Relaxed surfaces of Nb4Hf4Ba6O19 (I4/mmm)

Miller indices refer to the conventional cell with roughly a = 4.2 Å, c = 54.9 Å. A slab's termination, or an adsorbate's site, needn't be the most stable one. Unless it was free, the lattice is the bulk crystal's, which may come from another functional.

A (001) slab (6 Ba, 4 Hf, 4 Nb and 19 O atoms), relaxed in r2SCAN:
33
Lattice="4.1812 0 0 0 4.1812 0 0 0 40.7671" pbc="T T F"
O 0 0 7.925
Ba 2.091 2.091 8.048
Hf 0 0 9.957
O 2.091 0 9.984
O 0 2.091 9.984
O 0 0 12.092
Ba 2.091 2.091 12.115
Hf 0 0 14.175
O 2.091 0 14.176
O 0 2.091 14.176
O 0 0 16.259
Ba 2.091 2.091 16.25
O 2.091 0 18.271
O 0 2.091 18.271
Nb 0 0 18.36
Nb 2.091 0 20.384
Nb 0 2.091 20.384
O 2.091 2.091 20.384
Nb 0 0 22.407
O 2.091 0 22.496
O 0 2.091 22.496
O 0 0 24.508
Ba 2.091 2.091 24.517
Hf 0 0 26.592
O 2.091 0 26.591
O 0 2.091 26.591
O 0 0 28.675
Ba 2.091 2.091 28.652
Hf 0 0 30.81
O 2.091 0 30.783
O 0 2.091 30.783
Ba 2.091 2.091 32.719
O 0 0 32.842
